Relaxed surfaces of ZnAl3Sc4 (Im-3m)

Miller indices refer to the conventional cell with roughly a = 6.7 Å. A slab's termination, or an adsorbate's site, needn't be the most stable one. Unless it was free, the lattice is the bulk crystal's, which may come from another functional.

A (110) slab (9 Al, 12 Sc and 3 Zn atoms), relaxed in r2SCAN with the first 8 atoms held:
24
Lattice="5.8281 0 0 -1.9427 5.4948 0 0 0 26.7965" pbc="T T F"
Sc 0.971 1.374 12.209
Al 3.885 1.374 12.209
Al 0 4.121 12.209
Sc 2.914 4.121 12.209
Zn 0 0 14.588
Sc 2.914 0 14.588
Sc -0.971 2.747 14.588
Al 1.943 2.747 14.588
Sc 0.995 1.407 7.371
Sc 2.89 4.088 7.371
Al 3.908 1.358 7.452
Al -0.023 4.137 7.452
Al 0 0 9.75
Zn 1.943 2.747 9.81
Sc 2.914 0 9.868
Sc -0.971 2.747 9.868
Sc 0.946 1.337 16.926
Sc 2.94 4.158 16.926
Al 3.851 1.398 17.026
Al 0.034 4.097 17.026
Zn 1.943 2.747 19.123
Al 0 0 19.422
Sc 2.914 0 19.424
Sc -0.971 2.747 19.424

A (100) slab (12 Al, 16 Sc and 4 Zn atoms), relaxed in r2SCAN with the first 16 atoms held:
32
Lattice="6.7297 0 0 0 6.7297 0 0 0 26.677" pbc="T T F"
Zn 0 0 10.815
Al 3.365 0 10.815
Al 0 3.365 10.815
Al 3.365 3.365 10.815
Sc 1.682 1.682 12.497
Sc 5.047 1.682 12.497
Sc 1.682 5.047 12.497
Sc 5.047 5.047 12.497
Al 0 0 14.18
Al 3.365 0 14.18
Al 0 3.365 14.18
Zn 3.365 3.365 14.18
Sc 1.682 1.682 15.862
Sc 5.047 1.682 15.862
Sc 1.682 5.047 15.862
Sc 5.047 5.047 15.862
Al 0 0 7.517
Al 3.365 0 7.53
Al 0 3.365 7.53
Zn 3.365 3.365 7.597
Sc 1.678 1.678 9.1
Sc 5.052 1.678 9.1
Sc 1.678 5.052 9.1
Sc 5.052 5.052 9.1
Zn 0 0 17.535
Al 3.365 0 17.584
Al 0 3.365 17.584
Al 3.365 3.365 17.605
Sc 1.654 1.654 19.201
Sc 5.076 1.654 19.201
Sc 1.654 5.076 19.201
Sc 5.076 5.076 19.201

A (211) slab (12 Al, 16 Sc and 4 Zn atoms), relaxed in r2SCAN with the first 16 atoms held:
32
Lattice="5.8281 0 0 0 9.5172 0 0 0 24.5159" pbc="T T F"
Sc 0.971 0 10.197
Zn 3.885 0 10.197
Sc 0.971 4.759 10.197
Al 3.885 4.759 10.197
Al 1.943 2.379 11.571
Sc 4.857 2.379 11.571
Al 1.943 7.138 11.571
Sc 4.857 7.138 11.571
Al 0 0 12.945
Sc 2.914 0 12.945
Zn 0 4.759 12.945
Sc 2.914 4.759 12.945
Sc 0.971 2.379 14.318
Al 3.885 2.379 14.318
Sc 0.971 7.138 14.318
Al 3.885 7.138 14.318
Al 1.898 0 7.542
Sc 4.831 0 7.488
Sc 4.929 4.759 7.493
Zn 1.977 4.759 7.69
Al 0.15 2.369 8.65
Al 0.15 7.148 8.65
Sc 3.056 2.395 8.761
Sc 3.056 7.122 8.761
Zn 2.025 0 15.643
Sc 4.473 4.759 15.703
Sc 4.909 0 15.814
Al 1.551 4.759 16.012
Al 5.708 2.527 16.941
Al 5.708 6.99 16.941
Sc 2.8 2.295 17.018
Sc 2.8 7.222 17.018

A (321) slab (18 Al, 24 Sc and 6 Zn atoms), relaxed in r2SCAN with the first 20 atoms held:
48
Lattice="5.8281 0 0 -1.9427 14.5378 0 0 0 25.6915" pbc="T T F"
Sc 0.971 3.634 11.047
Al 3.885 3.634 11.047
Al 0 10.903 11.047
Sc 2.914 10.903 11.047
Al 1.943 1.038 11.946
Sc 4.857 1.038 11.946
Sc 0.971 8.307 11.946
Zn 3.885 8.307 11.946
Al 1.943 5.711 12.846
Sc 4.857 5.711 12.846
Sc 0.971 12.98 12.846
Al 3.885 12.98 12.846
Zn 0 3.115 13.745
Sc 2.914 3.115 13.745
Sc -0.971 10.384 13.745
Al 1.943 10.384 13.745
Sc 0.971 0.519 14.644
Al 3.885 0.519 14.644
Al 0 7.788 14.644
Sc 2.914 7.788 14.644
Sc 2.898 14.022 7.561
Al -0.015 13.88 7.66
Sc 1.186 11.329 8.321
Al 4.117 11.514 8.285
Sc 4.897 4.192 8.384
Zn 1.939 4.12 8.578
Al 0.113 1.637 9.088
Sc 3.03 1.597 9.185
Al 1.847 8.73 9.249
Sc -1.06 8.84 9.161
Al 0.123 6.298 9.99
Sc 3.026 6.228 10.105
Zn 1.792 13.521 10.166
Sc -1.069 13.559 10.248
Sc 1.019 5.102 15.47
Zn 0.101 12.352 15.501
Al 3.946 5.27 15.594
Sc 3.005 12.444 15.637
Sc 4.435 2.608 16.454
Al 3.984 9.839 16.474
Sc 1.034 9.906 16.521
Al 1.523 2.491 16.777
Al 5.69 0.19 17.239
Zn 1.96 7.263 17.182
Sc 0.839 14.407 17.266
Sc -0.932 7.333 17.44
Al -0.172 4.647 18.025
Sc 2.762 4.745 18.17

A (310) slab (15 Al, 20 Sc and 5 Zn atoms), relaxed in r2SCAN with the first 16 atoms held:
40
Lattice="6.7297 0 0 -3.3648 10.6406 0 0 0 24.4765" pbc="T T F"
Sc 1.682 3.192 10.642
Sc 5.047 3.192 10.642
Al 0 8.512 10.642
Zn 3.365 8.512 10.642
Al 0 1.064 11.706
Al 3.365 1.064 11.706
Sc -1.682 6.384 11.706
Sc 1.682 6.384 11.706
Zn 0 4.256 12.77
Al 3.365 4.256 12.77
Sc -1.682 9.577 12.77
Sc 1.682 9.577 12.77
Sc 1.682 2.128 13.834
Sc 5.047 2.128 13.834
Al 0 7.448 13.834
Al 3.365 7.448 13.834
Al 3.365 9.704 7.524
Sc 1.662 4.119 7.609
Sc 5.068 4.119 7.609
Al 0 9.684 7.605
Al 0 1.95 8.275
Sc -1.709 7.521 8.423
Sc 1.709 7.521 8.423
Zn 3.365 1.979 8.532
Al 3.365 5.385 9.534
Sc 1.657 0.026 9.618
Sc 5.073 0.026 9.618
Al 0 5.383 9.557
Sc 1.67 5.268 14.865
Sc 5.06 5.268 14.865
Zn 0 10.559 14.926
Al 3.365 10.575 14.93
Sc -1.654 8.461 16.026
Sc 1.654 8.461 16.026
Al 0 3.329 16.192
Al 3.365 3.333 16.156
Zn 3.365 6.166 16.798
Sc 1.699 1.156 16.873
Sc 5.031 1.156 16.873
Al 0 6.26 16.927
